Relaxed structures: MgLu2TiO6

Films of MgLu2TiO6 with (010) faces were cut to different thicknesses. Each has the bulk's composition, and bare surfaces. Indices refer to the conventional cell of the ordered crystal (P21/c). The in-plane lattice was held at the bulk's, and all atoms relaxed.

MgLu2TiO6 (P21/c), relaxed in PBEsol:
{"group": "P2_1/c", "cell": {"a": 5.189, "b": 5.526, "c": 9.141, "beta": 124.1}, "sites": [["Lu", "4e", 0.2253, 0.5702, 0.2471], ["Mg", "2a", 0, 0, 0], ["O", "4e", 0.1371, 0.6867, 0.9403], ["O", "4e", 0.2494, 0.2019, 0.9315], ["O", "4e", 0.3825, 0.5496, 0.7574], ["Ti", "2d", 0.5, 0, 0.5]]}

MgLu2TiO6 (P21/c), relaxed in r2SCAN+rVV10:
{"group": "P2_1/c", "cell": {"a": 5.191, "b": 5.528, "c": 9.132, "beta": 124.18}, "sites": [["Lu", "4e", 0.2267, 0.5702, 0.2476], ["Mg", "2a", 0, 0, 0], ["O", "4e", 0.1369, 0.6867, 0.9408], ["O", "4e", 0.2513, 0.2011, 0.9334], ["O", "4e", 0.3799, 0.5482, 0.7566], ["Ti", "2d", 0.5, 0, 0.5]]}

The (010) surface of MgLu2TiO6 (P21/c), 5.5 Å film, relaxed in HSE06:
20
Lattice="5.2157 0.0015 0 -0.0618 7.5984 0 0 0 17.9946" pbc="T T F"
O 1.146 0.019 6.561
O 0.746 3.613 6.867
Lu 0.196 5.638 7.249
O 3.128 1.879 7.331
Lu 0.009 1.744 7.624
Ti 2.509 0.13 7.781
Mg 2.441 3.691 7.899
O 2.027 5.772 8.176
O 4.23 7.235 8.206
O 4.152 4.478 8.769
O 1.575 0.678 9.225
O 4.665 1.973 9.819
O 1.653 3.435 9.789
Mg 5.018 7.491 10.096
Ti 5.086 3.93 10.213
Lu 2.586 5.544 10.371
Lu 2.835 1.84 10.745
O 0.489 5.677 10.663
O 3.323 7.413 11.128
O 3.723 3.819 11.434

The (010) surface of MgLu2TiO6 (P21/c), 5.5 Å film, relaxed in PBEsol:
20
Lattice="5.1886 0 0 -0.0638 7.5696 0 0 0 17.9946" pbc="T T F"
O 1.124 0.014 6.564
O 0.73 3.593 6.868
Lu 0.195 5.62 7.246
O 3.126 1.87 7.303
Lu 0.017 1.73 7.627
Ti 2.502 0.133 7.786
Mg 2.436 3.673 7.89
O 1.997 5.748 8.199
O 4.214 7.191 8.219
O 4.127 4.49 8.766
O 1.565 0.705 9.229
O 4.623 1.963 9.795
O 1.651 3.407 9.776
Mg 4.998 7.458 10.104
Ti 5.064 3.918 10.208
Lu 2.58 5.514 10.368
Lu 2.821 1.835 10.748
O 0.5 5.655 10.692
O 3.292 7.378 11.127
O 3.686 3.799 11.431

The (010) surface of MgLu2TiO6 (P21/c), 5.5 Å film, relaxed in r2SCAN:
20
Lattice="5.2064 0.0007 0 -0.0629 7.5887 0 0 0 17.9946" pbc="T T F"
O 1.122 0.025 6.562
O 0.738 3.604 6.861
Lu 0.189 5.632 7.244
O 3.136 1.881 7.321
Lu 0.018 1.745 7.636
Ti 2.509 0.131 7.778
Mg 2.442 3.69 7.882
O 2.015 5.755 8.169
O 4.226 7.213 8.232
O 4.147 4.476 8.763
O 1.575 0.681 9.231
O 4.65 1.961 9.825
O 1.654 3.418 9.763
Mg 5.014 7.485 10.112
Ti 5.081 3.926 10.217
Lu 2.59 5.54 10.358
O 0.501 5.675 10.673
Lu 2.824 1.838 10.751
O 3.31 7.399 11.134
O 3.694 3.82 11.433

The (010) surface of MgLu2TiO6 (P21/c), 5.5 Å film, relaxed in r2SCAN+rVV10:
20
Lattice="5.1916 0.0008 0 -0.0626 7.5546 0 0 0 17.9946" pbc="T T F"
O 1.103 0.036 6.571
O 0.734 3.589 6.845
Lu 0.18 5.609 7.241
O 3.131 1.872 7.325
Lu 0.024 1.745 7.655
Ti 2.504 0.128 7.778
Mg 2.438 3.678 7.864
O 2.017 5.723 8.148
O 4.212 7.176 8.26
O 4.142 4.443 8.756
O 1.577 0.665 9.239
O 1.648 3.398 9.735
O 4.644 1.946 9.846
Mg 5.002 7.456 10.131
Ti 5.068 3.906 10.216
Lu 2.588 5.523 10.339
O 0.504 5.649 10.67
Lu 2.807 1.832 10.754
O 3.299 7.366 11.149
O 3.668 3.814 11.424

The (010) surface of MgLu2TiO6 (P21/c), 8.3 Å film, relaxed in HSE06:
30
Lattice="5.2157 0.0015 0 -0.0618 7.5984 0 0 0 20.7578" pbc="T T F"
O 0.624 3.649 6.723
O 0.886 0.167 6.809
O 3.144 1.814 7.281
Lu 0.07 5.633 7.375
Mg 2.433 3.679 7.572
O 2.139 5.728 7.742
Ti 2.459 0.156 7.762
Lu 5.189 1.965 7.855
O 4.066 7.118 8.62
O 4.177 4.261 8.751
O 1.653 0.537 9.334
O 1.55 3.383 9.363
Lu 2.71 5.601 9.92
O 4.56 1.958 10.151
Mg 0 0 10.379
Ti -0.031 3.799 10.379
O 0.594 5.642 10.607
Lu 2.444 1.999 10.838
O 3.604 4.217 11.395
O 3.5 7.062 11.424
O 0.977 3.339 12.006
O 1.088 0.482 12.138
Lu -0.035 5.635 12.903
O 3.015 1.872 13.016
Ti 2.695 7.444 12.996
Mg 2.721 3.92 13.186
Lu 5.083 1.966 13.383
O 2.01 5.786 13.477
O 4.268 7.433 13.949
O 4.53 3.951 14.035

The (010) surface of MgLu2TiO6 (P21/c), 8.3 Å film, relaxed in PBEsol:
30
Lattice="5.1886 0 0 -0.0638 7.5696 0 0 0 20.7578" pbc="T T F"
O 0.61 3.628 6.733
O 0.861 0.162 6.824
O 3.153 1.803 7.265
Lu 0.071 5.612 7.384
Mg 2.439 3.661 7.556
O 2.129 5.699 7.741
Ti 2.454 0.155 7.767
Lu -0.014 1.953 7.88
O 4.048 7.071 8.64
O 4.157 4.242 8.747
O 1.647 0.562 9.34
O 1.555 3.366 9.359
Lu 2.695 5.568 9.913
O 4.522 1.942 10.149
Mg 0 0 10.379
Ti -0.032 3.785 10.379
O 0.603 5.628 10.609
Lu 2.43 2.001 10.845
O 3.57 4.203 11.399
O 3.477 7.008 11.418
O 0.968 3.328 12.011
O 1.076 0.498 12.118
Lu 5.138 5.616 12.878
O 2.996 1.871 13.017
Ti 2.671 7.414 12.991
Mg 2.686 3.908 13.202
Lu 5.054 1.957 13.374
O 1.972 5.766 13.493
O 4.263 7.408 13.934
O 4.515 3.942 14.025

The (010) surface of MgLu2TiO6 (P21/c), 8.3 Å film, relaxed in r2SCAN:
30
Lattice="5.2064 0.0007 0 -0.0629 7.5887 0 0 0 20.7578" pbc="T T F"
O 0.622 3.638 6.725
O 0.871 0.168 6.808
O 3.154 1.816 7.273
Lu 0.069 5.626 7.37
Mg 2.44 3.675 7.564
O 2.131 5.713 7.74
Ti 2.461 0.156 7.758
Lu 5.189 1.961 7.865
O 4.066 7.098 8.63
O 4.17 4.256 8.744
O 1.651 0.545 9.337
O 1.557 3.372 9.359
Lu 2.704 5.593 9.916
O 4.542 1.947 10.148
Mg 0 0 10.379
Ti -0.031 3.794 10.379
O 0.602 5.643 10.609
Lu 2.439 1.997 10.842
O 3.586 4.217 11.399
O 3.492 7.044 11.421
O 0.973 3.334 12.014
O 1.078 0.491 12.127
Lu -0.045 5.629 12.892
O 3.012 1.876 13.018
Ti 2.682 7.433 13
Mg 2.703 3.915 13.194
Lu 5.074 1.963 13.388
O 1.989 5.773 13.485
O 4.273 7.422 13.95
O 4.521 3.952 14.033

The (010) surface of MgLu2TiO6 (P21/c), 8.3 Å film, relaxed in r2SCAN+rVV10:
30
Lattice="5.1916 0.0008 0 -0.0626 7.5546 0 0 0 20.7578" pbc="T T F"
O 0.619 3.62 6.728
O 0.864 0.166 6.811
O 3.149 1.809 7.271
Lu 0.068 5.602 7.375
Mg 2.438 3.658 7.56
O 2.136 5.686 7.734
Ti 2.457 0.153 7.756
Lu -0.014 1.949 7.879
O 4.059 7.071 8.639
O 4.158 4.231 8.747
O 1.648 0.539 9.337
O 1.556 3.357 9.356
Lu 2.696 5.57 9.915
O 4.53 1.934 10.156
Mg 0 0 10.379
Ti -0.031 3.777 10.379
O 0.599 5.621 10.602
Lu 2.433 1.985 10.843
O 3.573 4.199 11.401
O 3.481 7.016 11.421
O 0.971 3.325 12.011
O 1.07 0.485 12.119
Lu 5.143 5.606 12.878
O 2.993 1.87 13.023
Ti 2.672 7.402 13.002
Mg 2.691 3.897 13.198
Lu 5.061 1.954 13.382
O 1.98 5.746 13.487
O 4.265 7.389 13.947
O 4.51 3.936 14.03

The (010) surface of MgLu2TiO6 (P21/c), 11.1 Å film, relaxed in HSE06:
40
Lattice="5.2157 0.0015 0 -0.0618 7.5984 0 0 0 23.521" pbc="T T F"
O 0.665 3.651 6.742
O 0.916 0.147 6.788
O 3.164 1.814 7.258
Lu 0.108 5.63 7.399
Mg 2.467 3.682 7.616
Ti 2.486 0.151 7.754
Lu -0.003 1.939 7.8
O 2.17 5.73 7.773
O 4.096 7.136 8.605
O 4.199 4.273 8.77
O 1.682 0.548 9.319
O 1.599 3.372 9.412
Lu 2.749 5.634 9.967
O 4.571 1.967 10.054
Mg 5.204 0.037 10.324
Ti -0.007 3.751 10.359
O 0.61 5.651 10.542
Lu 2.524 1.955 10.851
O 3.653 4.239 11.443
O 3.53 7.091 11.485
O 0.953 3.291 12.036
O 1.076 0.439 12.078
Lu 5.101 5.755 12.67
O 3.249 1.853 12.979
Mg 2.566 3.836 13.197
Ti 2.57 7.551 13.162
O 1.932 5.765 13.467
Lu 0.172 1.834 13.554
O 4.176 7.172 14.109
O 4.259 4.348 14.202
O 1.622 0.473 14.751
O 1.519 3.336 14.916
O 4.809 1.932 15.748
Lu 2.574 5.739 15.721
Ti 5.063 3.951 15.767
Mg 5.044 7.482 15.905
Lu 2.746 1.832 16.122
O 0.525 5.612 16.263
O 3.493 3.947 16.733
O 3.242 7.451 16.779

The (010) surface of MgLu2TiO6 (P21/c), 11.1 Å film, relaxed in PBEsol:
40
Lattice="5.1886 0 0 -0.0638 7.5696 0 0 0 23.521" pbc="T T F"
O 0.889 0.144 6.804
O 0.649 3.632 6.752
O 3.167 1.805 7.243
Lu 0.105 5.611 7.407
Mg 2.469 3.665 7.605
Ti 2.477 0.151 7.761
Lu 0.005 1.931 7.826
O 2.156 5.702 7.776
O 4.074 7.089 8.623
O 4.179 4.258 8.767
O 1.672 0.571 9.329
O 1.605 3.356 9.413
O 4.528 1.953 10.049
Lu 2.735 5.607 9.962
Mg 5.175 0.037 10.328
Ti -0.007 3.739 10.362
O 0.618 5.639 10.545
Lu 2.507 1.952 10.862
O 3.619 4.229 11.445
O 3.502 7.054 11.479
O 0.939 3.269 12.042
O 1.057 0.445 12.076
Lu 5.069 5.737 12.659
O 3.244 1.854 12.976
Mg 2.549 3.822 13.193
Ti 2.555 7.524 13.159
O 1.901 5.738 13.472
Lu 0.173 1.822 13.56
O 4.167 7.14 14.108
O 4.234 4.355 14.192
O 1.616 0.473 14.754
O 1.511 3.304 14.898
O 4.782 1.917 15.745
Lu 2.568 5.716 15.695
Ti 5.04 3.936 15.761
Mg 5.031 7.45 15.916
Lu 2.731 1.826 16.114
O 0.541 5.59 16.278
O 3.451 3.929 16.717
O 3.212 7.416 16.769

The (010) surface of MgLu2TiO6 (P21/c), 11.1 Å film, relaxed in r2SCAN:
40
Lattice="5.2064 0.0007 0 -0.0629 7.5887 0 0 0 23.521" pbc="T T F"
O 0.662 3.641 6.741
O 0.9 0.15 6.786
O 3.171 1.817 7.25
Lu 0.104 5.624 7.391
Mg 2.471 3.679 7.608
Ti 2.486 0.151 7.749
Lu 0.004 1.937 7.81
O 2.16 5.716 7.771
O 4.093 7.115 8.612
O 4.192 4.269 8.761
O 1.678 0.555 9.323
O 1.605 3.361 9.407
Lu 2.743 5.628 9.961
O 4.55 1.956 10.05
Mg 5.195 0.036 10.325
Ti -0.008 3.747 10.359
O 0.617 5.652 10.544
Lu 2.518 1.952 10.856
O 3.632 4.239 11.444
O 3.518 7.08 11.477
O 0.947 3.285 12.044
O 1.06 0.444 12.077
Lu 5.089 5.746 12.665
O 3.252 1.858 12.977
Mg 2.56 3.83 13.196
Ti 2.563 7.542 13.162
O 1.916 5.75 13.471
Lu 0.171 1.833 13.56
O 4.177 7.155 14.114
O 4.25 4.349 14.198
O 1.62 0.474 14.76
O 1.521 3.321 14.909
Lu 2.576 5.732 15.711
O 4.794 1.922 15.751
Ti 5.058 3.946 15.772
Mg 5.043 7.473 15.913
Lu 2.739 1.83 16.13
O 0.536 5.611 16.271
O 3.471 3.945 16.735
O 3.233 7.436 16.78

The (010) surface of MgLu2TiO6 (P21/c), 11.1 Å film, relaxed in r2SCAN+rVV10:
40
Lattice="5.1916 0.0008 0 -0.0626 7.5546 0 0 0 23.521" pbc="T T F"
O 0.658 3.624 6.745
O 0.892 0.15 6.792
O 3.164 1.811 7.252
Lu 0.102 5.601 7.396
Mg 2.468 3.663 7.605
Ti 2.482 0.149 7.75
Lu 0.007 1.929 7.828
O 2.162 5.689 7.767
O 4.085 7.086 8.622
O 4.179 4.244 8.764
O 1.675 0.547 9.327
O 1.602 3.345 9.406
Lu 2.733 5.605 9.961
O 4.538 1.943 10.059
Mg 5.181 0.035 10.33
Ti -0.009 3.732 10.362
O 0.612 5.63 10.542
Lu 2.51 1.941 10.857
O 3.616 4.22 11.444
O 3.505 7.054 11.476
O 0.94 3.276 12.045
O 1.051 0.442 12.077
Lu 5.075 5.718 12.664
O 3.239 1.853 12.979
Mg 2.554 3.812 13.191
Ti 2.556 7.509 13.159
O 1.911 5.72 13.462
Lu 0.168 1.828 13.56
O 4.166 7.123 14.115
O 4.239 4.324 14.194
O 1.615 0.467 14.757
O 1.52 3.309 14.899
Lu 2.572 5.707 15.693
O 4.789 1.912 15.754
Ti 5.046 3.927 15.771
Mg 5.033 7.441 15.916
Lu 2.729 1.824 16.125
O 0.537 5.588 16.269
O 3.457 3.927 16.729
O 3.222 7.402 16.776
